Relaxed structures from a DFT study of Cl on O's site in a stack of amorphous HfO2 between Ru(0001) electrodes

They can include metastable forms and reference structures, such as a clean host or a free molecule. Learned potentials proposed many of the starting structures, and made any amorphous part.

A periodic cell (Hf43O86Ru75), relaxed in r2SCAN:
204
Lattice="9.7515 0 0 0.3751 9.7442 0 0.8912 0.2495 27.3937" pbc="T T T"
Ru 9.597 0.695 0.015
Ru 7.781 2.638 -0.003
Ru 5.89 4.542 0.022
Ru 8.489 5.16 0.043
Ru 1.305 5.762 0.035
Ru 9.235 7.725 0.016
Ru 2.042 8.399 0.012
Ru 0.54 3.234 0.108
Ru 3.212 3.889 0.157
Ru 1.343 0.198 2.024
Ru 3.972 0.845 1.958
Ru 6.58 1.491 1.994
Ru 5.46 6.066 2.009
Ru 8.065 6.707 2.03
Ru 0.96 7.336 2.048
Ru 3.61 8.017 1.995
Ru 6.2 8.661 1.956
Ru 8.821 9.3 2.03
Ru 9.209 2.142 2.081
Ru 4.725 3.443 2.077
Ru 7.326 4.104 2.104
Ru 2.84 5.425 2.112
Ru 2.076 2.796 2.16
Ru 9.955 4.755 2.153
Ru 9.579 0.624 4.191
Ru 2.474 1.265 4.186
Ru 5.094 1.917 4.189
Ru 7.685 2.571 4.204
Ru 0.566 3.235 4.229
Ru 3.216 3.897 4.217
Ru 5.822 4.567 4.191
Ru 8.437 5.201 4.209
Ru 1.333 5.85 4.215
Ru 3.979 6.507 4.201
Ru 6.567 7.157 4.18
Ru 9.208 7.802 4.178
Ru 2.09 8.443 4.185
Ru 4.715 9.097 4.17
Ru 7.32 9.741 4.17
Ru 1.309 0.203 6.323
Ru 3.944 0.853 6.344
Ru 9.17 2.148 6.325
Ru 2.076 2.798 6.322
Ru 4.702 3.445 6.321
Ru 9.914 4.764 6.339
Ru 2.818 5.426 6.315
Ru 8.066 6.71 6.273
Ru 0.936 7.365 6.347
Ru 3.565 7.996 6.309
Ru 6.179 8.672 6.342
Ru 6.569 1.508 6.379
Ru 7.312 4.101 6.369
Ru 5.442 6.052 6.365
Ru 8.807 9.299 6.369
Ru 0.551 3.264 8.328
Ru 9.556 0.634 8.373
Ru 2.429 1.259 8.413
Ru 5.053 1.978 8.414
Ru 3.216 3.877 8.378
Ru 5.797 4.498 8.405
Ru 8.386 5.225 8.44
Ru 1.297 5.833 8.397
Ru 6.589 7.171 8.381
Ru 9.212 7.746 8.372
Ru 2.069 8.423 8.375
Ru 4.653 9.082 8.38
Ru 7.737 2.6 8.456
Ru 3.934 6.469 8.505
Ru 7.27 9.757 8.468
O 1.641 4.285 9.942
O 7.656 6.826 10.182
O 2.055 1.331 10.479
O 9.071 2.259 10.492
O 7.141 9.787 10.611
O 3.83 6.138 10.721
Hf 2.174 7.255 10.925
Hf 2.959 3.016 11.039
Hf 5.931 5.887 10.972
Hf 5.093 9.568 10.968
Hf 9.404 4.265 11.145
O 10.223 6.154 11.496
O 7.352 4.513 11.597
Hf 8.129 8.328 11.556
O 10.071 8.924 11.57
Hf 0.471 1.133 11.717
O 4.443 1.657 11.723
O 3.265 8.816 11.695
O 5.905 7.849 11.834
O 1.147 3.15 12.163
O 3.62 3.787 12.79
O 5.519 5.633 13.043
O 8.077 6.809 13.068
O 2.259 6.933 13.086
O 9.242 4.452 13.259
O 9.073 1.6 13.427
O 7.559 9.194 13.425
O 1.923 1.174 13.467
Hf 10.062 6.426 13.645
Hf 7.258 4.521 13.721
Hf 2.877 8.915 13.749
Hf 4.519 2.138 13.797
O 6.328 2.787 13.862
O 4.843 9.67 13.923
Hf 3.601 5.46 14.004
Hf 6.195 7.6 13.982
Hf 0.685 2.86 14.348
O 10.4 8.543 14.367
O 1.588 4.904 14.564
O 4.239 7.336 14.585
Hf 8.304 0.353 14.813
O 6.844 5.906 15.189
O 4.218 4.109 15.274
O 8.742 3.622 15.487
O 9.467 6.375 15.602
O 4.243 1.596 15.759
O 2.759 9.285 15.753
O 6.409 8.343 15.916
O 9.908 1.083 16.023
O 7.208 1.304 16.192
O 1.719 2.997 16.2
Hf 4.724 9.402 16.312
Hf 1.056 8.421 16.436
O 8.755 8.688 16.495
O 2.192 6.784 16.573
Hf 0.993 5.019 16.699
Hf 7.747 6.762 16.823
Hf 3.769 3.147 16.977
Hf 7.744 3.095 17.15
O 5.19 6.234 17.684
Hf 0.841 1.744 17.846
O 5.656 3.313 17.795
O 2.763 4.711 17.837
O 5.426 0.467 17.934
O 7.582 5.008 17.934
O 9.749 3.641 17.998
O 9.751 6.316 18.015
O 3.844 8.702 18.046
Hf 7.721 9.729 17.956
O 2.849 1.667 18.209
O 0.96 9.429 18.235
Hf 3.362 6.724 18.266
O 8.302 1.713 18.523
O 7.329 7.828 18.534
Hf 5.812 4.948 19.049
Hf 4.104 0.49 19.494
Hf 9.255 5.269 19.732
O 2.221 7.353 19.86
O 8.449 9.488 20.049
O 4.099 5.83 20.06
Hf 10.555 8.735 20.224
O 1.257 4.633 20.318
O 7.125 5.879 20.324
O 10.172 1.333 20.434
O 5.326 8.498 20.368
O 5.951 1.202 20.531
O 8.168 3.653 20.493
O 9.302 7.165 20.576
O 5.391 3.859 20.725
Hf 7.266 7.868 20.702
O 2.975 9.493 20.727
O 3.322 2.281 20.762
Hf 8.105 1.715 20.857
Hf 2.902 4.387 21.267
Hf 3.785 7.566 21.35
Hf 1.777 1.213 22.01
Hf 5.027 2.215 21.991
Hf 6.729 4.806 22.127
O 5.674 6.661 22.234
O 10.79 8.989 22.247
O 2.731 6.08 22.401
O 6.925 2.731 22.632
O 8.555 5.413 22.634
O 1.779 3.219 22.656
O 7.542 8.438 22.691
O 8.65 1.037 22.756
O 3.789 0.951 22.872
O 4.48 3.956 22.988
O 3.865 8.191 23.344
Hf 9.252 8.828 23.629
O 1.432 1.068 24.08
Hf 5.97 7.467 24.117
O 10.23 7.012 24.206
O 6.614 5.161 24.278
Hf 2.547 6.784 24.31
Hf 7.861 2.061 24.415
O 9.249 3.497 24.574
Hf 8.711 5.617 24.585
Hf 3.358 0.226 24.719
Hf 1.559 3.023 24.674
O 2.578 4.816 24.912
Hf 4.775 4.202 24.965
O 7.783 7.402 25.074
O 5.582 9.21 25.121
O 8.335 0.262 25.186
O 3.457 2.283 25.232
O 6.065 2.554 25.16
O 4.544 6.397 25.151
O 2.479 8.524 25.435
Ru 3.347 1.655 27.315
Ru 6.012 2.256 27.288
Ru 4.817 6.67 27.335
Ru 7.525 7.354 27.277
Ru 5.6 9.324 27.258
Ru 8.305 9.99 27.289
